Relaxed surfaces of Ca2Al2O5 (Ima2)

Miller indices refer to the conventional cell with roughly a = 14.5 Å, b = 5.4 Å, c = 5.2 Å. A slab's termination, or an adsorbate's site, needn't be the most stable one. Unless it was free, the lattice is the bulk crystal's, which may come from another functional.

A (010) slab (16 Al, 16 Ca and 40 O atoms), relaxed in r2SCAN:
72
Lattice="5.2279 0 0 0 14.3737 0 0 0 25.8529" pbc="T T F"
O 1.153 0.06 7.789
O 1.153 7.126 7.789
O 4.586 3.593 8.076
Al 2.996 3.593 8.638
Ca 5.141 8.721 8.559
O 2.652 9.195 8.594
O 2.652 12.366 8.594
Ca 5.141 12.839 8.559
Ca 0.125 1.681 8.885
Ca 0.125 5.506 8.885
Al 2.375 7.411 9.004
Al 2.375 14.15 9.004
O 2.395 2.102 9.189
O 2.395 5.084 9.189
Al 2.895 10.78 9.258
O 4.692 10.78 9.485
O 3.948 7.253 9.934
O 3.948 14.308 9.934
O 1.327 7.42 10.452
O 1.327 14.141 10.452
O 1.994 10.78 10.809
Al 0.22 10.78 11.088
O 5.13 2.02 11.257
O 5.13 5.167 11.257
Ca 2.58 1.564 11.404
Ca 2.58 5.623 11.404
Al 5.153 0.049 11.556
Al 5.153 7.138 11.556
Ca 2.605 8.791 11.791
O 5.021 9.252 11.836
O 5.021 12.308 11.836
Ca 2.605 12.769 11.791
Al 0.211 3.593 11.967
O 1.963 3.593 12.331
O 3.783 0.145 12.8
O 3.783 7.041 12.8
O 1.169 0.145 13.053
O 1.169 7.041 13.053
O 4.576 3.593 13.521
Al 2.825 3.593 13.885
O 2.407 9.252 14.017
O 2.407 12.308 14.017
Ca 5.219 8.791 14.062
Ca 5.219 12.769 14.062
Al 2.539 0.049 14.297
Al 2.539 7.138 14.297
Ca 5.194 1.564 14.449
Ca 5.194 5.623 14.449
O 2.516 2.02 14.596
O 2.516 5.167 14.596
Al 2.834 10.78 14.765
O 4.608 10.78 15.044
O 3.941 7.42 15.401
O 3.941 14.141 15.401
O 1.334 7.253 15.919
O 1.334 14.308 15.919
O 2.078 10.78 16.368
Al 0.281 10.78 16.595
O 5.009 2.102 16.664
O 5.009 5.084 16.664
Al 4.989 7.411 16.849
Al 4.989 14.15 16.849
Ca 2.739 1.681 16.968
Ca 2.739 5.506 16.968
Al 0.382 3.593 17.215
Ca 2.527 8.721 17.294
O 0.038 9.195 17.259
O 0.038 12.366 17.259
Ca 2.527 12.839 17.294
O 1.972 3.593 17.777
O 3.767 0.06 18.064
O 3.767 7.126 18.064

A (110) slab (24 Al, 24 Ca and 60 O atoms), relaxed in r2SCAN with the first 46 atoms held:
108
Lattice="5.2279 0 0 0 15.3559 0 0 0 30.1948" pbc="T T F"
Ca 5.211 3.393 12.149
O 2.488 3.908 12.138
Ca 2.597 11.071 12.149
O 5.102 11.586 12.138
Al 2.564 1.902 12.568
Al 5.178 9.58 12.568
Ca 5.211 0.411 12.987
O 5.102 7.573 12.998
Ca 2.597 8.089 12.987
O 2.488 15.251 12.998
O 1.263 2.242 13.897
O 3.876 2.233 13.874
O 1.263 9.911 13.874
O 3.876 9.92 13.897
O 5.102 4.646 14.099
O 2.488 12.323 14.099
Al 0.207 6.358 14.209
Al 2.821 14.036 14.209
Ca 2.597 4.25 14.43
Ca 5.211 11.928 14.43
O 1.966 6.476 14.523
O 4.579 14.154 14.523
Al 5.178 2.853 15.097
Al 2.564 10.531 15.097
O 4.579 6.907 15.671
O 1.966 14.585 15.671
Ca 2.597 1.455 15.765
Ca 5.211 9.133 15.765
Al 2.821 7.025 15.985
Al 0.207 14.703 15.985
O 5.102 1.06 16.096
O 2.488 8.738 16.096
O 1.263 3.463 16.298
O 3.876 3.472 16.321
O 3.876 11.141 16.298
O 1.263 11.15 16.321
Ca 5.211 5.294 17.208
O 2.488 5.81 17.197
Ca 2.597 12.972 17.208
O 5.102 13.488 17.197
Al 2.564 3.803 17.627
Al 5.178 11.481 17.627
Ca 5.211 2.312 18.045
Ca 2.597 9.99 18.045
O 2.488 1.797 18.057
O 5.102 9.475 18.057
O 4.562 5.101 7.707
O 2.536 13.304 7.791
Al 2.67 15.028 7.941
Ca 2.798 6.399 7.989
Ca 0.131 13.826 8.181
O 4.035 0.215 8.743
O 1.367 0.293 8.82
O 1.336 7.915 8.945
Al 0.089 4.379 9.034
O 3.898 7.991 9.004
O 2.42 10.394 8.981
Al 2.843 12.021 9.088
O 5.179 2.629 9.174
Ca 0.034 9.737 9.179
Ca 2.657 2.534 9.447
O 1.85 4.647 9.434
O 4.604 12.172 9.372
Al 0.008 1.05 10.001
Al 2.578 8.712 10.02
O 1.969 12.721 10.474
O 4.503 4.929 10.558
Ca 0.042 7.154 10.7
Al 2.769 5.147 10.913
Al 0.216 12.709 10.887
O 5.107 14.44 10.948
Ca 2.649 14.886 10.857
O 1.306 1.496 11.238
O 3.882 1.509 11.244
O 2.441 6.792 11.208
O 1.256 9.312 11.268
O 3.859 9.318 11.268
O 1.245 4.065 18.927
O 3.87 4.071 18.927
O 5.054 6.591 18.987
O 1.268 11.874 18.95
O 3.92 11.887 18.957
O 2.494 14.299 19.247
Al 2.83 0.675 19.307
Al 0.155 8.236 19.282
Ca 0.035 13.853 19.338
Ca 2.655 6.229 19.494
O 1.889 8.454 19.637
O 4.582 0.662 19.721
Al 5.192 4.671 20.175
Al 2.622 12.333 20.194
Ca 0.043 10.849 20.748
O 1.99 1.211 20.822
O 4.464 8.736 20.761
Ca 2.648 3.646 21.016
O 2.565 10.754 21.021
Al 0.229 1.362 21.106
O 5.034 2.989 21.214
O 1.284 5.393 21.19
O 3.95 5.468 21.25
Al 2.703 9.005 21.161
O 3.981 13.09 21.375
O 1.421 13.168 21.452
Ca 2.745 14.913 22.014
Ca 0.184 6.984 22.206
Al 0.056 13.711 22.254
O 5.15 0.079 22.404
O 1.948 8.282 22.488

A (110) slab (32 Al, 32 Ca and 80 O atoms), relaxed in r2SCAN with the first 54 atoms held:
144
Lattice="8.1107 0 0 -3.3697 9.8979 0 0 0 35.2531" pbc="T T F"
O 4.357 1.616 14.099
O 2.672 6.565 14.099
Al 6.085 1.853 14.209
Al 4.4 6.802 14.209
Ca 3.176 3.86 14.43
Ca 1.491 8.809 14.43
O 6.764 0.226 14.523
O 5.079 5.175 14.523
Al 2.684 0.967 15.097
Al 0.999 5.916 15.097
O 6.33 2.84 15.671
O 4.645 7.789 15.671
Ca 0.53 2.959 15.765
Ca -1.155 7.908 15.765
Al 5.875 4.543 15.985
Al 4.19 9.492 15.985
O 0.963 0.46 16.096
O -0.722 5.409 16.096
O 2.851 2.398 16.321
O 2.001 4.87 16.298
O 1.167 7.347 16.321
O 0.316 9.819 16.298
Ca 5.007 1.722 17.208
O 4.617 4.466 17.197
Ca 3.322 6.671 17.208
O 2.932 9.415 17.197
Al 2.742 3.748 17.627
Al 1.057 8.697 17.627
Ca 2.184 0.761 18.045
Ca 0.499 5.71 18.045
O 0.818 3.172 18.057
O -0.867 8.121 18.057
O 3.479 2.612 18.932
O 1.794 7.561 18.932
O 4.329 0.14 18.955
O 2.644 5.089 18.955
O 6.157 2.229 19.157
O 4.473 7.178 19.157
Al -0.225 2.466 19.268
Al -1.91 7.415 19.268
Ca 4.976 4.473 19.489
Ca 3.291 9.422 19.489
O 0.453 0.839 19.582
O -1.232 5.788 19.582
Al 4.485 1.58 20.156
Al 2.8 6.529 20.156
O 0.019 3.453 20.73
O -1.665 8.402 20.73
Ca 2.33 3.572 20.823
Ca 0.645 8.521 20.823
Al 1.249 0.207 21.044
Al -0.436 5.156 21.044
O 2.763 1.073 21.154
O 1.078 6.022 21.154
O 3.408 6.734 7.623
O 4.97 1.847 7.687
Ca 6.653 0.302 7.846
Ca 5.242 4.027 8.115
Al 4.908 7.297 8.158
O -2.915 8.84 8.725
O -2.013 6.303 8.806
Al 4.117 1.196 9.046
O -0.19 1.416 9.025
O -0.967 3.907 8.996
O 0.741 6.108 9.019
Al 2.458 6.125 9.011
O 2.452 0.782 9.136
Ca 1.162 3.136 9.272
O 3.163 4.504 9.328
O 1.62 9.52 9.334
Ca -0.388 8.258 9.401
Al -0.679 5.366 9.947
Al 0.833 0.354 10.04
O 4.458 2.273 10.446
O 2.879 7.137 10.429
Ca 6.785 2.39 10.745
Al 2.389 8.841 10.799
Al 3.931 3.94 10.867
Ca 5.108 7.215 10.98
O 3.878 9.667 11.119
O 5.369 4.852 11.161
O -0.698 6.732 11.227
O -1.56 9.144 11.222
O 1.05 1.777 11.313
O 0.216 4.303 11.257
O 1.111 8.729 12.014
Ca 3.19 1.13 12.108
O 2.752 3.826 12.133
Ca 1.518 6.076 12.13
Al 0.959 3.152 12.564
Al -0.723 8.088 12.562
Ca 0.384 0.177 12.998
O 7.123 2.58 13.013
Ca -1.311 5.063 12.967
O 5.496 7.534 13.091
O 1.681 2.005 13.893
O 0.847 4.485 13.907
O 0.013 6.953 13.851
O -0.8 9.441 13.863
O 5.453 0.514 21.354
O 4.643 3.009 21.384
O 3.779 5.493 21.383
O 2.951 7.959 21.376
O -0.017 0.117 22.237
Ca 6.819 2.291 22.244
O 6.36 5.11 22.162
Ca 5.121 7.333 22.299
Al 4.54 4.373 22.677
Al 2.816 9.289 22.703
Ca 3.978 1.378 23.12
Ca 2.297 6.353 23.147
O 2.715 3.821 23.193
O 0.958 8.671 23.18
O 6.1 0.773 23.96
O -0.067 3.02 24.036
O 5.35 3.282 23.976
O 3.57 8.15 23.981
O 4.562 5.719 24.069
O -1.743 7.802 24.198
Ca -1.242 5.111 24.267
Al 1.627 3.106 24.36
Ca 0.374 0.13 24.511
Al -0.043 8.044 24.484
O 2.257 1.468 24.724
O 0.602 6.385 24.89
Al 6.234 2.211 25.213
Al 4.565 7.152 25.297
Ca 4.201 4.227 25.844
O 1.853 3.962 25.924
O 0.188 9.079 25.929
Ca 2.619 9.305 25.979
O 4.645 1.856 26.123
Al 3.186 0.942 26.181
O 7.325 1.232 26.198
O 3.093 6.417 26.214
Al 1.542 5.701 26.254
O 4.697 8.628 26.293
O 6.628 3.763 26.406
O 5.83 6.335 26.579
Al -1.12 5.255 27.098
Ca 0.557 2.46 27.228
Ca -1.639 8.555 27.36
O 2.105 0.898 27.535
O 0.432 5.632 27.654
